Relaxed structures: Fm-3m LiF(100) on Pm-3m LaAlO3(100)

8 cells of LiF(100) on 4 of LaAlO3(100), with [010] along [010]; the film is strained by −4.8% and −4.8% in the plane and +3.9% along its normal. The learned potential PET-MAD placed the film on the substrate, for up to three pairs of terminations. DFT then relaxed up to 6 Å on each side of the interface, with the rest of the substrate held and the rest of the film rigid, and the same atoms of each slab alone.

The interface (20 Al, 72 F, 20 La, 72 Li and 60 O atoms), relaxed in r2SCAN+rVV10:
244
Lattice="7.5497 0 0 0 7.5497 0 0 0 50.4" pbc="T T F"
O 5.663 3.775 6.628
O 1.887 1.883 7.933
La 3.934 3.773 7.921
La 7.397 3.777 7.919
O 1.878 5.673 7.934
O 5.656 1.515 8.082
O 5.662 6.032 8.083
La 3.807 -0.001 8.201
La 7.521 7.549 8.201
O 5.663 3.773 9.713
O 1.889 0 9.899
O 0 1.873 9.914
Al 1.887 1.929 9.864
O 3.774 1.874 9.917
Al 5.662 1.863 9.943
Al 1.886 5.62 9.865
O 0 5.674 9.919
O 3.774 5.673 9.915
Al 5.662 5.685 9.944
O 1.887 3.775 9.999
O 5.662 7.548 10.205
La 0.033 0.003 11.837
La 3.739 0.002 11.836
O 1.886 1.855 11.813
O 5.664 2.01 11.815
La 0.015 3.777 11.806
La 3.756 3.777 11.805
O 5.661 5.537 11.814
O 1.888 5.694 11.813
O 1.887 0 13.702
O 5.662 0 13.702
O 0 1.887 13.702
Al 1.887 1.887 13.702
O 3.775 1.887 13.702
Al 5.662 1.887 13.702
O 1.887 3.775 13.702
O 5.662 3.775 13.702
O 0 5.662 13.702
Al 1.887 5.662 13.702
O 3.775 5.662 13.702
Al 5.662 5.662 13.702
La 0 0 15.589
La 3.775 0 15.589
O 1.887 1.887 15.589
O 5.662 1.887 15.589
La 0 3.775 15.589
La 3.775 3.775 15.589
O 1.887 5.662 15.589
O 5.662 5.662 15.589
O 1.887 0 17.477
O 5.662 0 17.477
O 0 1.887 17.477
Al 1.887 1.887 17.477
O 3.775 1.887 17.477
Al 5.662 1.887 17.477
O 1.887 3.775 17.477
O 5.662 3.775 17.477
O 0 5.662 17.477
Al 1.887 5.662 17.477
O 3.775 5.662 17.477
Al 5.662 5.662 17.477
La 0 0 19.364
La 3.775 0 19.364
O 1.887 1.887 19.364
O 5.662 1.887 19.364
La 0 3.775 19.364
La 3.775 3.775 19.364
O 1.887 5.662 19.364
O 5.662 5.662 19.364
O 5.658 3.775 21.147
O 1.883 -0.001 21.221
Al 1.887 1.875 21.232
Al 1.888 5.674 21.232
O 0 1.879 21.252
O 3.775 1.869 21.253
Al 5.662 1.912 21.259
O 1.893 3.774 21.272
Al 5.663 5.638 21.259
O 0.001 5.671 21.253
O 3.776 5.681 21.253
O 5.668 0 21.383
O 1.888 1.838 23.12
La 0.064 3.776 23.141
La 3.713 3.776 23.142
O 1.887 5.713 23.119
La 0.062 0.002 23.17
La 3.714 0.002 23.17
O 5.663 2.12 23.167
O 5.663 5.429 23.167
O 5.662 0.001 24.855
Al 5.663 1.724 24.945
O 1.887 3.776 24.926
Al 5.663 5.827 24.945
O 1.889 0.002 24.987
Al 1.888 1.92 24.971
O 3.851 2.004 24.989
O 7.475 2.004 24.99
O 3.851 5.547 24.99
O 7.475 5.548 24.99
Al 1.888 5.632 24.971
F 1.888 1.898 26.896
F 5.663 1.943 26.853
F 5.663 5.61 26.853
F 1.888 5.654 26.896
Li 1.89 0.002 27
Li 0 1.911 26.991
Li 3.777 1.911 26.991
Li 1.888 3.776 27.048
Li 0 5.642 26.991
Li 3.776 5.641 26.991
Li 5.663 0.002 27.229
F 3.797 0.002 27.34
F 7.529 0.002 27.34
F 3.788 3.776 27.397
F 7.538 3.777 27.397
Li 5.663 3.776 27.466
Li 0.016 0.002 29.235
Li 3.76 0.002 29.234
F 1.888 0.003 29.33
F 5.663 0.003 29.315
Li 0.028 3.777 29.293
Li 3.748 3.778 29.293
Li 1.887 1.886 29.435
F 3.785 1.888 29.362
F 7.541 1.888 29.362
F 1.888 3.778 29.353
F 5.663 3.777 29.36
Li 1.888 5.668 29.433
F 3.785 5.667 29.361
F 7.541 5.667 29.362
Li 5.663 1.874 29.521
Li 5.664 5.681 29.52
Li 1.888 0.003 31.416
F 3.778 0.003 31.441
F 7.547 0.003 31.441
Li 0.008 1.886 31.423
F 1.888 1.89 31.427
Li 3.768 1.887 31.422
F 5.663 1.889 31.44
Li 1.888 3.778 31.43
F 3.778 3.778 31.439
F 7.548 3.778 31.44
Li 0.008 5.669 31.422
F 1.888 5.666 31.427
Li 3.767 5.669 31.422
F 5.663 5.667 31.44
Li 5.663 0.003 31.452
Li 5.663 3.778 31.455
Li 0 0.004 33.499
F 1.888 0.004 33.499
Li 3.775 0.004 33.499
F 5.662 0.004 33.499
F 0 1.891 33.499
Li 1.888 1.891 33.499
F 3.775 1.891 33.499
Li 5.662 1.891 33.499
Li 0 3.779 33.499
F 1.888 3.779 33.499
Li 3.775 3.779 33.499
F 5.662 3.779 33.499
F 0 5.666 33.499
Li 1.888 5.666 33.499
F 3.775 5.666 33.499
Li 5.662 5.666 33.499
F 0 0.004 35.559
Li 1.888 0.004 35.559
F 3.775 0.004 35.559
Li 5.662 0.004 35.559
Li 0 1.891 35.559
F 1.888 1.891 35.559
Li 3.775 1.891 35.559
F 5.662 1.891 35.559
F 0 3.779 35.559
Li 1.888 3.779 35.559
F 3.775 3.779 35.559
Li 5.662 3.779 35.559
Li 0 5.666 35.559
F 1.888 5.666 35.559
Li 3.775 5.666 35.559
F 5.662 5.666 35.559
Li 0 0.004 37.619
F 1.888 0.004 37.619
Li 3.775 0.004 37.619
F 5.662 0.004 37.619
F 0 1.891 37.619
Li 1.888 1.891 37.619
F 3.775 1.891 37.619
Li 5.662 1.891 37.619
Li 0 3.779 37.619
F 1.888 3.779 37.619
Li 3.775 3.779 37.619
F 5.662 3.779 37.619
F 0 5.666 37.619
Li 1.888 5.666 37.619
F 3.775 5.666 37.619
Li 5.662 5.666 37.619
F 0 0.004 39.679
Li 1.888 0.004 39.679
F 3.775 0.004 39.679
Li 5.662 0.004 39.679
Li 0 1.891 39.679
F 1.888 1.891 39.679
Li 3.775 1.891 39.679
F 5.662 1.891 39.679
F 0 3.779 39.679
Li 1.888 3.779 39.679
F 3.775 3.779 39.679
Li 5.662 3.779 39.679
Li 0 5.666 39.679
F 1.888 5.666 39.679
Li 3.775 5.666 39.679
F 5.662 5.666 39.679
Li 0.003 0.003 41.749
F 1.89 0.004 41.748
Li 3.777 0.003 41.749
F 5.665 0.004 41.748
F 0.003 1.891 41.748
Li 1.89 1.89 41.749
F 3.777 1.891 41.748
Li 5.665 1.89 41.749
Li 0.003 3.777 41.749
F 1.89 3.779 41.748
Li 3.777 3.777 41.749
F 5.665 3.779 41.748
F 0.003 5.666 41.748
Li 1.89 5.665 41.749
F 3.777 5.666 41.748
Li 5.665 5.665 41.749
F 0.003 0.004 43.84
Li 1.891 0.001 43.756
F 3.778 0.004 43.84
Li 5.666 0.001 43.756
Li 0.004 1.889 43.756
F 1.891 1.891 43.84
Li 3.778 1.889 43.756
F 5.666 1.891 43.84
F 0.003 3.779 43.84
Li 1.891 3.776 43.756
F 3.778 3.779 43.84
Li 5.666 3.776 43.756
Li 0.004 5.663 43.756
F 1.891 5.666 43.84
Li 3.778 5.663 43.756
F 5.666 5.666 43.84

The strained slab of Fm-3m LiF(100) alone (72 F and 72 Li atoms), relaxed in r2SCAN+rVV10:
144
Lattice="7.5497 0 0 0 7.5497 0 0 0 30.24" pbc="T T F"
F 0.002 0.004 6.858
Li 1.89 0.004 6.914
F 3.777 0.004 6.858
Li 5.664 0.004 6.915
Li 0.002 1.891 6.916
F 1.89 1.892 6.857
Li 3.777 1.891 6.917
F 5.664 1.891 6.857
F 0.002 3.779 6.858
Li 1.89 3.779 6.914
F 3.777 3.779 6.858
Li 5.664 3.779 6.914
Li 0.002 5.667 6.917
F 1.889 5.667 6.857
Li 3.777 5.667 6.917
F 5.664 5.666 6.857
Li 0.002 0.005 8.927
F 1.889 0.005 8.938
Li 3.776 0.005 8.927
F 5.664 0.005 8.938
F 0.001 1.892 8.938
Li 1.889 1.892 8.929
F 3.776 1.892 8.938
Li 5.664 1.892 8.928
Li 0.001 3.779 8.926
F 1.889 3.779 8.938
Li 3.776 3.779 8.926
F 5.664 3.779 8.938
F 0.001 5.667 8.938
Li 1.889 5.667 8.928
F 3.776 5.667 8.938
Li 5.664 5.667 8.929
F 0.001 0.005 11.001
Li 1.888 0.005 11
F 3.775 0.005 11.001
Li 5.663 0.005 10.999
Li 0.001 1.893 11.001
F 1.888 1.893 11
Li 3.776 1.893 11.001
F 5.663 1.893 11.001
F 0.001 3.78 11.001
Li 1.888 3.78 11
F 3.776 3.78 11.001
Li 5.663 3.78 11
Li 0.001 5.667 11.001
F 1.888 5.668 11
Li 3.775 5.667 11.001
F 5.663 5.668 11
Li 0 0.006 13.061
F 1.887 0.006 13.061
Li 3.775 0.006 13.061
F 5.662 0.006 13.061
F 0 1.894 13.061
Li 1.887 1.894 13.061
F 3.775 1.894 13.061
Li 5.662 1.894 13.061
Li 0 3.781 13.061
F 1.887 3.781 13.061
Li 3.775 3.781 13.061
F 5.662 3.781 13.061
F 0 5.668 13.061
Li 1.887 5.668 13.061
F 3.775 5.668 13.061
Li 5.662 5.668 13.061
F 0 0.006 15.121
Li 1.887 0.006 15.121
F 3.775 0.006 15.121
Li 5.662 0.006 15.121
Li 0 1.894 15.121
F 1.887 1.894 15.121
Li 3.775 1.894 15.121
F 5.662 1.894 15.121
F 0 3.781 15.121
Li 1.887 3.781 15.121
F 3.775 3.781 15.121
Li 5.662 3.781 15.121
Li 0 5.668 15.121
F 1.887 5.668 15.121
Li 3.775 5.668 15.121
F 5.662 5.668 15.121
Li 0 0.006 17.181
F 1.887 0.006 17.181
Li 3.775 0.006 17.181
F 5.662 0.006 17.181
F 0 1.894 17.181
Li 1.887 1.894 17.181
F 3.775 1.894 17.181
Li 5.662 1.894 17.181
Li 0 3.781 17.181
F 1.887 3.781 17.181
Li 3.775 3.781 17.181
F 5.662 3.781 17.181
F 0 5.668 17.181
Li 1.887 5.668 17.181
F 3.775 5.668 17.181
Li 5.662 5.668 17.181
F 0 0.006 19.241
Li 1.887 0.006 19.241
F 3.775 0.006 19.241
Li 5.662 0.006 19.241
Li 0 1.894 19.241
F 1.887 1.894 19.241
Li 3.775 1.894 19.241
F 5.662 1.894 19.241
F 0 3.781 19.241
Li 1.887 3.781 19.241
F 3.775 3.781 19.241
Li 5.662 3.781 19.241
Li 0 5.668 19.241
F 1.887 5.668 19.241
Li 3.775 5.668 19.241
F 5.662 5.668 19.241
Li 0.002 0.005 21.311
F 1.89 0.006 21.31
Li 3.777 0.005 21.311
F 5.664 0.006 21.31
F 0.002 1.893 21.31
Li 1.889 1.893 21.311
F 3.777 1.893 21.31
Li 5.664 1.893 21.311
Li 0.002 3.78 21.311
F 1.89 3.781 21.31
Li 3.777 3.78 21.311
F 5.664 3.781 21.31
F 0.002 5.668 21.31
Li 1.889 5.667 21.311
F 3.777 5.668 21.31
Li 5.664 5.667 21.311
Li 1.89 0.004 23.318
Li 5.665 0.004 23.318
Li 0.003 1.891 23.318
Li 3.778 1.891 23.318
Li 1.89 3.778 23.318
Li 5.665 3.778 23.318
Li 0.003 5.666 23.318
Li 3.778 5.666 23.318
F 0.003 0.006 23.402
F 3.778 0.006 23.402
F 1.89 1.894 23.402
F 5.665 1.894 23.402
F 0.003 3.781 23.402
F 3.778 3.781 23.402
F 1.89 5.668 23.402
F 5.665 5.668 23.402

The interface (20 Al, 72 F, 20 La, 72 Li and 60 O atoms), relaxed in r2SCAN+rVV10:
244
Lattice="7.5497 0 0 0 7.5497 0 0 0 50.4" pbc="T T F"
O 0.111 2.016 6.835
O 3.663 2.019 6.833
O 0.109 5.532 6.835
O 3.662 5.53 6.834
O 5.662 7.549 6.846
Al 5.663 1.917 6.888
O 5.663 3.774 6.935
Al 5.663 5.633 6.889
Al 1.887 1.713 6.994
Al 1.886 5.838 6.995
O 1.888 0 7.124
La 3.849 0.001 8.715
La 7.475 0.002 8.715
O 5.661 1.831 8.731
O 1.887 2.134 8.738
La 3.841 3.777 8.709
La 7.483 3.776 8.71
O 1.887 5.41 8.737
O 5.661 5.715 8.731
O 1.886 7.548 10.504
Al 1.888 1.913 10.621
O 3.782 1.868 10.619
Al 5.662 1.879 10.64
O 7.543 1.874 10.619
O 5.661 3.774 10.589
Al 1.888 5.634 10.621
O 3.781 5.678 10.618
Al 5.662 5.668 10.639
O 7.543 5.672 10.619
O 5.666 7.549 10.649
O 1.892 3.774 10.755
La 0 0 12.502
La 3.775 0 12.502
O 1.887 1.887 12.502
O 5.662 1.887 12.502
La 0 3.775 12.502
La 3.775 3.775 12.502
O 1.887 5.662 12.502
O 5.662 5.662 12.502
O 1.887 0 14.389
O 5.662 0 14.389
O 0 1.887 14.389
Al 1.887 1.887 14.389
O 3.775 1.887 14.389
Al 5.662 1.887 14.389
O 1.887 3.775 14.389
O 5.662 3.775 14.389
O 0 5.662 14.389
Al 1.887 5.662 14.389
O 3.775 5.662 14.389
Al 5.662 5.662 14.389
La 0 0 16.277
La 3.775 0 16.277
O 1.887 1.887 16.277
O 5.662 1.887 16.277
La 0 3.775 16.277
La 3.775 3.775 16.277
O 1.887 5.662 16.277
O 5.662 5.662 16.277
O 1.887 0 18.164
O 5.662 0 18.164
O 0 1.887 18.164
Al 1.887 1.887 18.164
O 3.775 1.887 18.164
Al 5.662 1.887 18.164
O 1.887 3.775 18.164
O 5.662 3.775 18.164
O 0 5.662 18.164
Al 1.887 5.662 18.164
O 3.775 5.662 18.164
Al 5.662 5.662 18.164
La 3.8 0.001 20.034
La 7.525 0.001 20.035
O 5.668 1.847 20.063
O 1.886 2.011 20.058
La -0.001 3.775 20.052
La 3.78 3.775 20.06
O 1.886 5.54 20.058
O 5.668 5.703 20.064
O 1.882 0 21.65
Al 1.895 1.852 21.939
O 5.665 3.776 21.872
Al 1.895 5.698 21.939
O 5.669 0.001 22.001
O 0.003 1.887 21.975
O 3.779 1.885 21.957
Al 5.662 1.92 22
Al 5.662 5.632 22
O 0.003 5.664 21.974
O 3.78 5.666 21.957
O 1.889 3.775 22.132
La 0.059 0.003 23.725
La 3.78 0.002 23.727
O 1.916 1.481 23.803
La 0.045 3.779 23.838
O 1.914 6.069 23.803
O 5.659 1.942 23.948
La 3.658 3.777 23.896
O 5.658 5.608 23.949
O 1.82 3.773 25.1
F 0.169 0.032 26.41
F 3.968 0.033 26.402
F 4.033 3.808 26.838
Li 2.068 0.035 26.875
Li 5.851 0.037 26.947
Li 2.044 3.808 26.867
Li 0.228 1.941 27.069
Li 3.966 1.925 27.067
Li 0.223 5.681 27.079
Li 3.967 5.692 27.065
F 2.095 1.843 27.231
F 5.863 1.883 27.176
F 0.114 3.811 27.184
Li 5.837 3.811 27.226
F 5.862 5.74 27.176
F 2.094 5.772 27.218
Li 2.086 1.92 29.124
Li 5.865 1.909 29.136
Li 0.211 3.81 29.147
Li 2.086 5.701 29.119
Li 5.864 5.714 29.135
F 2.089 0.035 29.233
F 5.857 0.036 29.164
F 0.194 1.892 29.192
F 3.981 1.906 29.157
F 2.095 3.812 29.221
Li 3.95 3.81 29.245
F 5.834 3.812 29.202
F 0.195 5.731 29.187
F 3.979 5.716 29.153
Li 0.206 0.037 29.372
Li 3.966 0.036 29.362
Li 2.08 3.812 31.236
Li 5.867 3.812 31.242
F 0.196 0.037 31.287
Li 2.087 0.036 31.283
F 3.98 0.037 31.279
Li 5.864 0.037 31.299
Li 0.203 1.94 31.263
F 2.091 1.921 31.277
Li 3.974 1.935 31.282
F 5.86 1.919 31.265
F 0.196 3.812 31.257
F 3.976 3.812 31.261
Li 0.204 5.684 31.263
F 2.091 5.702 31.278
Li 3.973 5.688 31.282
F 5.86 5.705 31.264
Li 0.202 0.038 33.331
F 2.09 0.038 33.331
Li 3.977 0.038 33.331
F 5.865 0.038 33.331
F 0.202 1.925 33.331
Li 2.09 1.925 33.331
F 3.977 1.925 33.331
Li 5.865 1.925 33.331
Li 0.202 3.812 33.331
F 2.09 3.812 33.331
Li 3.977 3.812 33.331
F 5.865 3.812 33.331
F 0.202 5.7 33.331
Li 2.09 5.7 33.331
F 3.977 5.7 33.331
Li 5.865 5.7 33.331
F 0.202 0.038 35.391
Li 2.09 0.038 35.391
F 3.977 0.038 35.391
Li 5.865 0.038 35.391
Li 0.202 1.925 35.391
F 2.09 1.925 35.391
Li 3.977 1.925 35.391
F 5.865 1.925 35.391
F 0.202 3.812 35.391
Li 2.09 3.812 35.391
F 3.977 3.812 35.391
Li 5.865 3.812 35.391
Li 0.202 5.7 35.391
F 2.09 5.7 35.391
Li 3.977 5.7 35.391
F 5.865 5.7 35.391
Li 0.202 0.038 37.451
F 2.09 0.038 37.451
Li 3.977 0.038 37.451
F 5.865 0.038 37.451
F 0.202 1.925 37.451
Li 2.09 1.925 37.451
F 3.977 1.925 37.451
Li 5.865 1.925 37.451
Li 0.202 3.812 37.451
F 2.09 3.812 37.451
Li 3.977 3.812 37.451
F 5.865 3.812 37.451
F 0.202 5.7 37.451
Li 2.09 5.7 37.451
F 3.977 5.7 37.451
Li 5.865 5.7 37.451
F 0.202 0.038 39.511
Li 2.09 0.038 39.511
F 3.977 0.038 39.511
Li 5.865 0.038 39.511
Li 0.202 1.925 39.511
F 2.09 1.925 39.511
Li 3.977 1.925 39.511
F 5.865 1.925 39.511
F 0.202 3.812 39.511
Li 2.09 3.812 39.511
F 3.977 3.812 39.511
Li 5.865 3.812 39.511
Li 0.202 5.7 39.511
F 2.09 5.7 39.511
Li 3.977 5.7 39.511
F 5.865 5.7 39.511
Li 0.205 0.036 41.582
F 2.092 0.037 41.581
Li 3.98 0.036 41.582
F 5.867 0.037 41.581
F 0.205 1.925 41.581
Li 2.092 1.924 41.582
F 3.98 1.925 41.581
Li 5.867 1.924 41.582
Li 0.205 3.811 41.582
F 2.092 3.812 41.581
Li 3.98 3.811 41.582
F 5.867 3.812 41.581
F 0.205 5.7 41.581
Li 2.092 5.699 41.582
F 3.98 5.7 41.581
Li 5.867 5.699 41.582
Li 2.093 0.035 43.588
Li 5.868 0.035 43.588
Li 0.206 1.922 43.588
Li 3.981 1.922 43.588
Li 2.093 3.81 43.588
Li 5.868 3.81 43.588
Li 0.206 5.697 43.588
Li 3.981 5.697 43.588
F 0.206 0.037 43.672
F 3.981 0.037 43.672
F 2.093 1.925 43.672
F 5.868 1.925 43.672
F 0.206 3.812 43.672
F 3.981 3.812 43.672
F 2.093 5.7 43.672
F 5.868 5.7 43.672

The interface (20 Al, 72 F, 20 La, 72 Li and 60 O atoms), relaxed in r2SCAN+rVV10:
244
Lattice="7.5497 0 0 0 7.5497 0 0 0 51.2" pbc="T T F"
O 5.934 1.886 6.679
O 5.935 5.662 6.679
La 7.214 0.001 6.889
La 7.213 3.775 6.889
O 1.81 0 8.37
O 1.813 3.774 8.371
O 0.097 1.887 8.525
Al 5.506 1.888 8.522
O 0.097 5.66 8.524
Al 5.505 5.664 8.522
O 5.719 0 8.663
Al 1.943 1.887 8.708
O 5.716 3.775 8.662
Al 1.943 5.662 8.707
O 3.734 1.888 8.764
O 3.733 5.665 8.762
La 3.81 0.002 10.453
La 7.515 0.005 10.487
O 1.842 1.884 10.509
O 5.708 1.887 10.475
La 3.811 3.779 10.452
La 7.513 3.778 10.487
O 1.843 5.661 10.508
O 5.706 5.66 10.475
O 1.887 0 12.373
O 5.662 0 12.373
O 0 1.887 12.373
Al 1.887 1.887 12.373
O 3.775 1.887 12.373
Al 5.662 1.887 12.373
O 1.887 3.775 12.373
O 5.662 3.775 12.373
O 0 5.662 12.373
Al 1.887 5.662 12.373
O 3.775 5.662 12.373
Al 5.662 5.662 12.373
La 0 0 14.261
La 3.775 0 14.261
O 1.887 1.887 14.261
O 5.662 1.887 14.261
La 0 3.775 14.261
La 3.775 3.775 14.261
O 1.887 5.662 14.261
O 5.662 5.662 14.261
O 1.887 0 16.148
O 5.662 0 16.148
O 0 1.887 16.148
Al 1.887 1.887 16.148
O 3.775 1.887 16.148
Al 5.662 1.887 16.148
O 1.887 3.775 16.148
O 5.662 3.775 16.148
O 0 5.662 16.148
Al 1.887 5.662 16.148
O 3.775 5.662 16.148
Al 5.662 5.662 16.148
La 0 0 18.035
La 3.775 0 18.035
O 1.887 1.887 18.035
O 5.662 1.887 18.035
La 0 3.775 18.035
La 3.775 3.775 18.035
O 1.887 5.662 18.035
O 5.662 5.662 18.035
O 1.886 0 19.939
O 5.663 0 19.917
O 0.005 1.885 19.944
Al 1.885 1.887 19.927
O 3.768 1.889 19.898
Al 5.662 1.887 19.915
O 1.882 3.775 19.939
O 5.667 3.775 19.917
O 0.004 5.664 19.944
Al 1.885 5.662 19.927
O 3.767 5.66 19.898
Al 5.662 5.662 19.915
La 3.737 0.001 21.797
O 1.948 1.887 21.837
O 5.595 1.887 21.789
La 3.737 3.776 21.796
O 1.947 5.663 21.837
O 5.596 5.662 21.789
La 0.035 0 21.851
La 0.035 3.775 21.851
O 7.5 1.888 23.545
O 7.5 5.662 23.546
O 1.955 0 23.638
Al 5.713 1.887 23.584
O 1.956 3.775 23.637
Al 5.713 5.662 23.584
Al 1.729 1.888 23.791
O 3.882 1.887 23.829
Al 1.729 5.662 23.791
O 3.882 5.663 23.828
O 5.585 0 23.896
O 5.584 3.774 23.896
La 3.52 0 25.402
La 3.52 3.775 25.402
O 2.082 1.888 25.609
O 2.083 5.662 25.609
Li 1.961 1.889 27.458
Li 1.961 5.663 27.459
F 4.004 1.889 27.681
F 4.003 5.665 27.683
Li 0.194 0.001 27.763
F 5.805 0.002 27.843
Li 0.193 3.776 27.761
F 5.804 3.776 27.836
F 2.136 0.002 27.932
F 2.137 3.776 27.932
F 0.162 1.889 27.99
Li 5.865 1.889 27.998
F 0.162 5.664 27.99
Li 5.865 5.664 27.998
Li 3.976 0.002 28.277
Li 3.977 3.776 28.276
Li 0.216 1.889 29.937
Li 0.215 5.664 29.938
Li 2.031 0.002 29.981
F 5.81 1.889 30.009
Li 2.032 3.776 29.978
F 5.81 5.663 30.009
F 0.174 0.002 30.068
F 3.967 0.002 30.092
Li 5.883 0.001 30.116
F 2.091 1.889 30.126
F 0.174 3.776 30.068
F 3.967 3.776 30.092
Li 5.883 3.776 30.122
F 2.091 5.664 30.126
Li 3.931 1.889 30.227
Li 3.931 5.664 30.226
Li 0.195 0.002 32.131
F 5.837 0.002 32.138
Li 2.042 1.889 32.129
Li 0.195 3.776 32.132
F 5.837 3.776 32.138
Li 2.043 5.663 32.128
F 2.073 0.002 32.171
Li 3.941 0.002 32.203
F 0.168 1.889 32.161
F 3.967 1.889 32.166
Li 5.862 1.888 32.182
F 2.073 3.776 32.172
Li 3.941 3.776 32.204
F 0.168 5.664 32.16
F 3.967 5.664 32.166
Li 5.862 5.664 32.183
F 0.179 0.002 34.224
Li 2.066 0.002 34.224
F 3.954 0.002 34.224
Li 5.841 0.002 34.224
Li 0.179 1.889 34.224
F 2.066 1.889 34.224
Li 3.954 1.889 34.224
F 5.841 1.889 34.224
F 0.179 3.776 34.224
Li 2.066 3.776 34.224
F 3.954 3.776 34.224
Li 5.841 3.776 34.224
Li 0.179 5.664 34.224
F 2.066 5.664 34.224
Li 3.954 5.664 34.224
F 5.841 5.664 34.224
Li 0.179 0.002 36.284
F 2.066 0.002 36.284
Li 3.954 0.002 36.284
F 5.841 0.002 36.284
F 0.179 1.889 36.284
Li 2.066 1.889 36.284
F 3.954 1.889 36.284
Li 5.841 1.889 36.284
Li 0.179 3.776 36.284
F 2.066 3.776 36.284
Li 3.954 3.776 36.284
F 5.841 3.776 36.284
F 0.179 5.664 36.284
Li 2.066 5.664 36.284
F 3.954 5.664 36.284
Li 5.841 5.664 36.284
F 0.179 0.002 38.344
Li 2.066 0.002 38.344
F 3.954 0.002 38.344
Li 5.841 0.002 38.344
Li 0.179 1.889 38.344
F 2.066 1.889 38.344
Li 3.954 1.889 38.344
F 5.841 1.889 38.344
F 0.179 3.776 38.344
Li 2.066 3.776 38.344
F 3.954 3.776 38.344
Li 5.841 3.776 38.344
Li 0.179 5.664 38.344
F 2.066 5.664 38.344
Li 3.954 5.664 38.344
F 5.841 5.664 38.344
Li 0.179 0.002 40.404
F 2.066 0.002 40.404
Li 3.954 0.002 40.404
F 5.841 0.002 40.404
F 0.179 1.889 40.404
Li 2.066 1.889 40.404
F 3.954 1.889 40.404
Li 5.841 1.889 40.404
Li 0.179 3.776 40.404
F 2.066 3.776 40.404
Li 3.954 3.776 40.404
F 5.841 3.776 40.404
F 0.179 5.664 40.404
Li 2.066 5.664 40.404
F 3.954 5.664 40.404
Li 5.841 5.664 40.404
F 0.181 0.001 42.473
Li 2.069 0 42.474
F 3.956 0.001 42.473
Li 5.843 0 42.474
Li 0.181 1.888 42.474
F 2.069 1.889 42.473
Li 3.956 1.888 42.474
F 5.843 1.889 42.473
F 0.181 3.776 42.473
Li 2.069 3.775 42.474
F 3.956 3.776 42.473
Li 5.843 3.775 42.474
Li 0.181 5.663 42.474
F 2.069 5.664 42.473
Li 3.956 5.663 42.474
F 5.843 5.664 42.473
Li 2.07 1.886 44.481
Li 5.844 1.886 44.481
Li 0.182 3.774 44.481
Li 3.957 3.774 44.481
Li 2.07 5.661 44.481
Li 5.844 5.661 44.481
Li 0.182 7.549 44.481
Li 3.957 7.549 44.481
F 2.07 0.002 44.565
F 5.844 0.002 44.565
F 0.182 1.889 44.565
F 3.957 1.889 44.565
F 2.07 3.776 44.565
F 5.844 3.776 44.565
F 0.182 5.664 44.565
F 3.957 5.664 44.565
